Relaxed structures from a DFT study of SiH2SiH2 adsorbed on Ni-terminated δ-Ni2Si(100) (axes b < a < c)

They can include metastable forms and reference structures, such as a clean host or a free molecule. Learned potentials proposed many of the starting structures, and made any amorphous part.

A slab (H4Ni48Si26), relaxed in rev-vdW-DF2 with the first 32 atoms held:
78
Lattice="10.2355 0 0 -0.551 10.2207 0 0 0 22.5" pbc="T T F"
Ni 0.311 1.679 6
Ni 7.85 4.234 6
Ni 5.154 6.789 6
Ni 2.457 9.344 6
Ni 4.737 0.949 6.646
Ni 2.041 3.504 6.646
Ni 9.58 6.059 6.646
Ni 6.883 8.614 6.646
Si 9.008 0.055 6.872
Si 6.311 2.61 6.872
Si 3.615 5.165 6.872
Si 0.918 7.72 6.872
Si 2.542 1.332 7.232
Si -0.155 3.887 7.232
Si 7.384 6.443 7.232
Si 4.687 8.998 7.232
Ni 8.507 2.226 7.459
Ni 5.81 4.782 7.459
Ni 3.114 7.337 7.459
Ni 0.417 9.892 7.459
Ni 6.777 0.401 8.104
Ni 4.081 2.956 8.104
Ni 1.384 5.511 8.104
Ni 8.923 8.067 8.104
Ni 0.762 2.154 8.508
Ni 8.3 4.709 8.508
Ni 5.604 7.264 8.508
Ni 2.907 9.819 8.508
Ni 9.268 0.329 9.154
Ni 6.571 2.884 9.154
Ni 3.874 5.439 9.154
Ni 1.178 7.994 9.154
Si 5.003 1.229 9.283
Si 2.299 3.791 9.329
Si 9.84 6.334 9.341
Si 7.156 8.888 9.329
Si 3.358 7.603 9.722
Si 0.67 10.15 9.722
Si 8.748 2.457 9.799
Si 6.027 5.035 9.799
Ni 2.778 1.589 9.897
Ni 0.089 4.14 9.927
Ni 7.623 6.699 9.927
Ni 4.931 9.248 9.897
Ni 7.209 0.823 10.57
Ni 4.478 3.41 10.57
Ni 1.896 6.025 10.602
Ni 9.409 8.605 10.602
Ni 7.852 4.236 11.044
Ni 0.314 1.558 11.117
Ni 5.033 6.785 11.117
Ni 2.381 9.264 11.101
Ni 4.676 0.884 11.483
Ni 2.007 3.514 11.553
Ni 9.505 5.981 11.551
Ni 6.895 8.581 11.553
Si 6.246 2.54 12.07
Si 0.789 7.584 12.086
Si 2.43 1.369 12.157
Si 4.73 8.888 12.157
Ni 8.46 2.169 12.264
Si -0.19 3.826 12.252
Ni 5.755 4.731 12.265
Si 3.519 5.11 12.311
Si 7.325 6.404 12.252
Si 8.407 10.177 12.311
Ni 3.049 7.367 12.681
Ni 0.451 9.829 12.681
Ni 1.287 5.464 12.909
Ni 8.881 7.968 12.909
Ni 6.673 0.34 12.96
Ni 4.025 2.849 12.96
Si 2.456 9.343 13.636
Si 4.639 0.845 13.877
H 2.711 7.775 14.221
H 0.877 9.513 14.221
H 6.124 0.576 14.519
H 4.291 2.314 14.519

A slab (H4Ni48Si26), relaxed in rev-vdW-DF2 with the first 32 atoms held:
78
Lattice="10.2355 0 0 -0.551 10.2207 0 0 0 22.5" pbc="T T F"
Ni 0.311 1.679 6
Ni 7.85 4.234 6
Ni 5.154 6.789 6
Ni 2.457 9.344 6
Ni 4.737 0.949 6.646
Ni 2.041 3.504 6.646
Ni 9.58 6.059 6.646
Ni 6.883 8.614 6.646
Si 9.008 0.055 6.872
Si 6.311 2.61 6.872
Si 3.615 5.165 6.872
Si 0.918 7.72 6.872
Si 2.542 1.332 7.232
Si -0.155 3.887 7.232
Si 7.384 6.443 7.232
Si 4.687 8.998 7.232
Ni 8.507 2.226 7.459
Ni 5.81 4.782 7.459
Ni 3.114 7.337 7.459
Ni 0.417 9.892 7.459
Ni 6.777 0.401 8.104
Ni 4.081 2.956 8.104
Ni 1.384 5.511 8.104
Ni 8.923 8.067 8.104
Ni 0.762 2.154 8.508
Ni 8.3 4.709 8.508
Ni 5.604 7.264 8.508
Ni 2.907 9.819 8.508
Ni 9.268 0.329 9.154
Ni 6.571 2.884 9.154
Ni 3.874 5.439 9.154
Ni 1.178 7.994 9.154
Si 2.31 3.761 9.343
Si 9.83 6.323 9.287
Si 7.126 8.897 9.344
Si 4.994 1.219 9.368
Si 8.738 2.473 9.792
Si 6.045 5.025 9.792
Si 3.362 7.582 9.762
Si 0.649 10.153 9.762
Ni 0.091 4.135 9.915
Ni 7.618 6.701 9.915
Ni 2.779 1.579 9.964
Ni 4.92 9.248 9.965
Ni 7.185 0.867 10.537
Ni 4.524 3.388 10.537
Ni 1.863 5.919 10.557
Ni 9.303 8.568 10.558
Ni 2.472 9.363 11.007
Ni 0.347 1.688 11.057
Ni 7.906 4.291 11.054
Ni 5.16 6.824 11.058
Ni 9.571 6.049 11.508
Ni 4.698 0.907 11.605
Ni 2.01 3.491 11.582
Ni 6.872 8.581 11.583
Si 0.886 7.688 11.844
Si 8.939 0.001 12.222
Ni 8.48 2.221 12.23
Ni 5.808 4.754 12.23
Si 3.567 5.095 12.219
Si 2.513 1.309 12.316
Si 6.236 2.53 12.285
Si -0.158 3.894 12.252
Si 7.392 6.439 12.253
Ni 3.084 7.318 12.345
Si 4.666 8.967 12.317
Ni 0.399 9.863 12.347
Ni 6.752 0.363 12.889
Ni 4.044 2.929 12.888
Ni 1.359 5.527 12.97
Ni 8.941 8.041 12.969
Si 2.063 7.203 14.41
Si 0.338 8.835 14.411
H 1.237 5.755 14.567
H 9.17 7.933 14.567
H 2.965 7.082 15.604
H 0.171 9.726 15.607

A slab (H4Ni48Si26), relaxed in rev-vdW-DF2 with the first 32 atoms held:
78
Lattice="10.2355 0 0 -0.551 10.2207 0 0 0 22.5" pbc="T T F"
Ni 0.311 1.679 6
Ni 7.85 4.234 6
Ni 5.154 6.789 6
Ni 2.457 9.344 6
Ni 4.737 0.949 6.646
Ni 2.041 3.504 6.646
Ni 9.58 6.059 6.646
Ni 6.883 8.614 6.646
Si 9.008 0.055 6.872
Si 6.311 2.61 6.872
Si 3.615 5.165 6.872
Si 0.918 7.72 6.872
Si 2.542 1.332 7.232
Si -0.155 3.887 7.232
Si 7.384 6.443 7.232
Si 4.687 8.998 7.232
Ni 8.507 2.226 7.459
Ni 5.81 4.782 7.459
Ni 3.114 7.337 7.459
Ni 0.417 9.892 7.459
Ni 6.777 0.401 8.104
Ni 4.081 2.956 8.104
Ni 1.384 5.511 8.104
Ni 8.923 8.067 8.104
Ni 0.762 2.154 8.508
Ni 8.3 4.709 8.508
Ni 5.604 7.264 8.508
Ni 2.907 9.819 8.508
Ni 9.268 0.329 9.154
Ni 6.571 2.884 9.154
Ni 3.874 5.439 9.154
Ni 1.178 7.994 9.154
Si 5.005 1.217 9.321
Si 2.293 3.77 9.296
Si 9.826 6.341 9.338
Si 7.148 8.88 9.357
Si 3.353 7.6 9.744
Si 8.746 2.472 9.788
Si 6.053 5.035 9.759
Si 0.652 10.133 9.792
Ni 2.788 1.58 9.907
Ni 0.088 4.15 9.92
Ni 4.932 9.245 9.925
Ni 7.614 6.685 9.966
Ni 7.224 0.822 10.528
Ni 9.334 8.526 10.534
Ni 4.559 3.397 10.581
Ni 1.804 6.042 10.587
Ni 0.37 1.723 11.049
Ni 5.124 6.793 11.04
Ni 7.84 4.255 11.059
Ni 2.499 9.315 11.072
Ni 4.709 0.933 11.545
Ni 2.036 3.485 11.522
Ni 9.561 6.013 11.57
Ni 6.849 8.559 11.591
Si 3.557 5.141 11.906
Si 2.532 1.313 12.232
Ni 8.499 2.175 12.214
Si 6.265 2.54 12.189
Si -0.175 3.855 12.241
Si 0.845 7.656 12.183
Si 4.677 9.002 12.236
Ni 0.392 9.871 12.234
Si 7.362 6.402 12.313
Si 8.384 10.176 12.285
Ni 5.775 4.76 12.393
Ni 3.112 7.36 12.529
Ni 6.738 0.374 12.877
Ni 8.898 8.008 12.889
Ni 4.054 2.9 12.984
Ni 1.342 5.452 12.967
H 3.351 7.506 14.203
Si 3.098 5.913 14.324
Si 4.898 4.417 14.455
H 4.023 2.996 14.597
H 1.54 5.521 14.625
H 5.669 4.35 15.735

A slab (H4Ni48Si26), relaxed in rev-vdW-DF2 with the first 32 atoms held:
78
Lattice="10.2355 0 0 -0.551 10.2207 0 0 0 22.5" pbc="T T F"
Ni 0.311 1.679 6
Ni 7.85 4.234 6
Ni 5.154 6.789 6
Ni 2.457 9.344 6
Ni 4.737 0.949 6.646
Ni 2.041 3.504 6.646
Ni 9.58 6.059 6.646
Ni 6.883 8.614 6.646
Si 9.008 0.055 6.872
Si 6.311 2.61 6.872
Si 3.615 5.165 6.872
Si 0.918 7.72 6.872
Si 2.542 1.332 7.232
Si -0.155 3.887 7.232
Si 7.384 6.443 7.232
Si 4.687 8.998 7.232
Ni 8.507 2.226 7.459
Ni 5.81 4.782 7.459
Ni 3.114 7.337 7.459
Ni 0.417 9.892 7.459
Ni 6.777 0.401 8.104
Ni 4.081 2.956 8.104
Ni 1.384 5.511 8.104
Ni 8.923 8.067 8.104
Ni 0.762 2.154 8.508
Ni 8.3 4.709 8.508
Ni 5.604 7.264 8.508
Ni 2.907 9.819 8.508
Ni 9.268 0.329 9.154
Ni 6.571 2.884 9.154
Ni 3.874 5.439 9.154
Ni 1.178 7.994 9.154
Si 9.837 6.325 9.322
Si 7.134 8.892 9.332
Si 4.989 1.226 9.366
Si 2.307 3.764 9.361
Si 8.734 2.47 9.787
Si 6.036 5.024 9.786
Si 3.355 7.576 9.776
Si 0.656 10.152 9.752
Ni 0.079 4.128 9.935
Ni 7.63 6.7 9.918
Ni 4.926 9.249 9.941
Ni 2.774 1.581 9.971
Ni 7.179 0.866 10.535
Ni 4.507 3.403 10.546
Ni 1.843 5.898 10.55
Ni 9.345 8.568 10.555
Ni 7.866 4.274 11.044
Ni 5.209 6.836 11.039
Ni 2.472 9.387 11.027
Ni 0.337 1.659 11.063
Ni 4.705 0.913 11.601
Ni 2.002 3.478 11.604
Ni 9.527 6.024 11.565
Ni 6.901 8.604 11.574
Si 0.914 7.692 11.858
Si 8.954 0.023 12.179
Ni 8.464 2.226 12.225
Ni 5.777 4.758 12.246
Si 7.327 6.449 12.234
Ni 3.12 7.307 12.203
Si 2.504 1.296 12.328
Si 6.226 2.539 12.29
Si -0.164 3.854 12.257
Si 3.54 5.076 12.289
Si 4.693 8.98 12.273
Ni 0.397 9.841 12.395
Ni 6.76 0.368 12.896
Ni 4.038 2.909 12.907
Ni 1.32 5.542 12.943
Ni 8.924 8.02 12.983
Si 9.717 6.264 14.05
H 1.071 6.024 14.473
Si -0.001 9.061 14.51
H 8.988 5.389 15.02
H 1.216 8.551 15.219
H 9.479 9.888 15.509
